Relaxed surfaces of ZnNiSb (F-43m)

Miller indices refer to the conventional cell with roughly a = 5.9 Å. A slab's termination, or an adsorbate's site, needn't be the most stable one. Unless it was free, the lattice is the bulk crystal's, which may come from another functional.

A (110) slab (4 Ni, 4 Sb and 4 Zn atoms), relaxed in RPBE:
12
Lattice="4.2538 0 0 0 6.0158 0 0 0 20.6607" pbc="T T F"
Sb 0 0.017 6.986
Ni 2.127 1.442 7.315
Zn 0 2.871 7.352
Ni 0 4.61 9.229
Zn 2.127 0.011 9.29
Sb 2.127 3.081 9.281
Sb 0 0.073 11.38
Ni 2.127 1.602 11.432
Zn 0 3.019 11.371
Ni 0 4.45 13.345
Zn 2.127 5.879 13.309
Sb 2.127 3.025 13.674

A (110) slab with H added as an adsorbate (1 H, 8 Ni, 8 Sb and 8 Zn atoms), relaxed in RPBE with the first 12 atoms held:
25
Lattice="4.2538 6.0158 0 -4.2538 6.0158 0 0 0 20.6607" pbc="T T F"
Sb 0 0.017 5.736
Sb 0 6.033 5.736
Zn 0 2.871 6.102
Ni -2.127 7.458 6.065
Ni 2.127 7.458 6.065
Zn 0 8.887 6.102
Sb -2.127 3.081 8.031
Sb 2.127 3.081 8.031
Ni 0 4.61 7.979
Zn -2.127 6.027 8.04
Zn 2.127 6.027 8.04
Ni 0 10.625 7.979
Sb -0.006 0.078 10.093
Zn -0.002 3.023 10.123
Sb -0.022 6.113 10.134
Ni -2.124 7.618 10.177
Ni 2.113 7.615 10.158
Zn 0.001 9.119 10.249
Ni -0.02 4.479 12.077
Zn 2.116 5.982 12.122
Zn -2.149 6.007 12.194
Ni 0.005 10.653 12.269
Sb -2.126 3.02 12.367
Sb 2.163 3.091 12.368
H -3.636 5.788 13.189

A (110) slab with H added as an adsorbate (1 H, 8 Ni, 8 Sb and 8 Zn atoms), relaxed in RPBE with the first 12 atoms held:
25
Lattice="4.2538 6.0158 0 -4.2538 6.0158 0 0 0 20.6607" pbc="T T F"
Sb 0 0.017 5.736
Sb 0 6.033 5.736
Zn 0 2.871 6.102
Ni -2.127 7.458 6.065
Ni 2.127 7.458 6.065
Zn 0 8.887 6.102
Sb -2.127 3.081 8.031
Sb 2.127 3.081 8.031
Ni 0 4.61 7.979
Zn -2.127 6.027 8.04
Zn 2.127 6.027 8.04
Ni 0 10.625 7.979
Sb 0 0.089 10.063
Sb 0 6.126 10.135
Zn 0 3.045 10.154
Ni -2.124 7.621 10.174
Ni 2.124 7.621 10.174
Zn 0 9.112 10.244
Ni 0 4.525 12.103
Zn -2.194 6.03 12.194
Zn 2.194 6.03 12.194
Ni 0 10.662 12.238
Sb -2.14 3.078 12.366
Sb 2.14 3.078 12.366
H 0 11.99 13.05
